Relaxed structures: In0.5625Ga0.4375Sb/In0.25Al0.75Sb on In0.25Al0.75Sb(001)

Each layer is strained to the substrate's lattice, and an alloy is one quasirandom cell.

A superlattice of the two layers (Al17Ga11In20Sb48), relaxed in r2SCAN:
96
Lattice="8.8459 0 0 0 8.8459 0 0 0 38.034" pbc="T T T"
Ga 4.478 4.44 0.894
In 8.806 4.434 0.852
In 4.47 8.837 0.909
In 8.794 8.831 0.9
Sb 2.296 4.494 2.393
Sb 6.563 4.424 2.528
Sb 2.207 8.757 2.546
Sb 6.634 0.011 2.681
Ga 2.227 6.569 4.038
In 2.22 2.257 4.085
Ga 6.617 2.272 4.097
Ga 6.622 6.588 4.078
Sb 0.007 6.533 5.545
Sb 4.417 6.545 5.567
Sb 4.519 2.302 5.688
Sb 8.743 2.31 5.667
Ga 4.453 4.463 7.204
Ga 8.813 4.462 7.199
In 4.456 8.808 7.216
In 8.806 8.807 7.215
Sb 2.211 4.431 8.647
Sb 6.633 4.52 8.755
Sb 2.218 0.008 8.852
Sb 6.619 8.74 8.962
In 2.231 6.576 10.447
Ga 6.614 6.565 10.447
In 2.236 2.286 10.451
In 6.617 2.269 10.456
Sb 8.744 6.605 11.997
Sb 0.007 2.224 12.12
Sb 4.524 6.527 12.075
Sb 4.424 2.32 12.196
Ga 4.462 4.465 13.739
In 4.457 8.807 13.725
In 8.809 8.796 13.738
In 8.817 4.46 13.768
Sb 2.323 4.534 15.298
Sb 6.531 4.43 15.392
Sb 2.216 8.727 15.393
Sb 6.627 0 15.487
In 2.248 2.238 16.913
Ga 6.592 2.246 16.923
Ga 6.599 6.606 16.93
Ga 2.254 6.597 16.956
Sb 8.745 2.314 18.448
Sb 8.83 6.529 18.387
Sb 4.446 6.633 18.51
Sb 4.522 2.21 18.569
Al 8.792 4.437 20.037
Al 4.48 8.833 20.047
In 8.793 8.829 19.999
Al 4.471 4.434 20.053
Sb 2.287 0.003 21.527
Sb 2.204 4.422 21.464
Sb 6.635 4.433 21.652
Sb 6.564 8.84 21.714
In 2.218 2.23 23.201
Al 6.625 2.226 23.209
In 2.219 6.619 23.196
Al 6.625 6.623 23.2
Sb 4.504 2.219 24.831
Sb 8.763 2.212 24.816
Sb 4.516 6.628 24.81
Sb 8.753 6.636 24.794
Al 4.459 4.435 26.319
Al 8.805 4.436 26.317
Al 4.461 8.834 26.324
Al 8.807 8.834 26.32
Sb 2.217 4.506 27.766
Sb 2.21 8.764 27.784
Sb 6.635 0 27.895
Sb 6.624 4.425 27.878
In 2.228 2.221 29.396
Al 6.622 2.222 29.395
Al 2.225 6.624 29.391
Al 6.624 6.625 29.397
Sb 4.436 6.635 30.944
Sb 8.838 6.56 30.887
Sb 4.52 2.21 31.02
Sb 8.752 2.287 30.963
Al 4.464 4.438 32.495
Al 8.8 4.441 32.507
Al 4.469 8.83 32.501
In 8.796 8.827 32.548
Sb 2.213 4.422 33.924
Sb 2.319 0.002 34.034
Sb 6.626 4.433 34.096
Sb 6.518 8.84 34.206
In 2.25 2.248 35.683
Al 6.593 2.244 35.678
In 2.252 6.6 35.678
Al 6.595 6.605 35.668
Sb 8.758 2.198 37.217
Sb 8.75 6.645 37.194
Sb 4.51 2.314 37.348
Sb 4.524 6.536 37.325
